Relaxed point defects in Gd3Ga5O12 (Ia-3d)

Each is one defect in a periodic cell, named by the atoms that it adds and removes. Nearby atoms may have rearranged, and its site needn't be the most stable one. Unless it was free, the lattice is the bulk crystal's, which may come from another functional.

One interstitial Cu atom (CuGa20Gd12O48, net moment 0.8 μB), relaxed in r2SCAN with the lattice free:
81
Lattice="-6.2163 -6.2534 -6.22 6.2075 -6.2354 -6.2292 6.1983 -6.2499 6.2346" pbc="T T T"
O -0.372 -11.846 -10.575
Gd 1.546 -12.492 -9.331
O 1.242 -10.028 -9.007
O 3.484 -13.735 -8.714
Ga 0.009 -9.357 -7.793
O 3.733 -9.711 -7.47
O 1.845 -12.133 -6.915
O 5.317 -14.788 -6.679
O -0.651 -10.611 -6.584
O 0.671 -8.099 -6.603
Gd 3.093 -14.063 -6.245
Ga 0.022 -12.49 -6.222
Ga 3.018 -10.883 -6.219
Ga -3.116 -7.834 -6.209
Gd 3.102 -7.78 -6.236
Ga 6.217 -6.288 -6.207
Ga 6.06 -12.158 -5.882
O 5.505 -8.081 -5.885
O 1.877 -5.849 -5.607
O 4.225 -12.076 -5.461
O -4.36 -6.666 -5.523
O 3.724 -15.964 -4.953
O 2.401 -9.668 -4.961
O -2.444 -9.037 -4.974
Gd 6.152 -15.645 -4.674
Gd -0.001 -9.342 -4.674
Ga 6.186 -9.252 -4.634
O 0.386 -11.827 -4.384
O -0.327 -6.938 -4.399
O 6.485 -13.139 -4.238
O 2.755 -13.742 -3.767
O 3.413 -7.487 -3.763
O -2.791 -4.99 -3.809
O 4.955 -10.01 -3.478
O 1.287 -3.695 -3.502
O 7.452 -8.655 -3.435
Gd 1.589 -6.018 -3.262
Ga -1.542 -6.224 -3.166
Ga 3.114 -15.566 -3.11
Ga 1.543 -12.502 -3.118
Ga 3.083 -9.363 -3.09
Ga 4.639 -6.246 -3.094
Gd 4.608 -12.507 -3
Ga 7.746 -12.48 -3.048
O -1.311 -10.196 -2.885
O 4.96 -14.924 -2.747
O 1.169 -8.848 -2.656
O 3.522 -4.887 -2.509
O 8.951 -13.745 -2.429
O 2.728 -11.241 -2.431
O -0.325 -5.394 -2.067
O 6.545 -11.793 -1.807
O 5.832 -6.91 -1.844
Ga -0.102 -9.798 -1.6
Gd 0.002 -3.099 -1.589
Gd 6.21 -9.387 -1.546
O 8.66 -9.711 -1.283
O 2.453 -2.764 -1.258
O 3.826 -9.1 -1.243
Cu 0.61 -7.51 -1.03
O 2.262 -6.608 -0.977
O 10.577 -12.101 -0.68
O 4.327 -12.861 -0.63
O 0.712 -10.773 -0.298
Gd 3.173 -4.684 -0.057
Ga 6.196 -12.494 0.009
Gd 3.088 -10.955 0.038
Ga 9.339 -10.895 -0.025
Ga 3.252 -7.843 -0.015
O 6.88 -8.117 0.339
O 5.543 -10.636 0.394
O 0.694 -4.248 0.396
O 4.418 -6.602 0.706
O 2.443 -8.975 1.23
Ga 6.196 -9.348 1.548
O 2.693 -5.015 2.421
O 4.934 -8.714 2.752
Ga 3.078 -9.379 3.112
Gd 4.634 -6.292 3.061
Ga 3.084 -3.139 3.081
O 6.547 -6.917 4.345
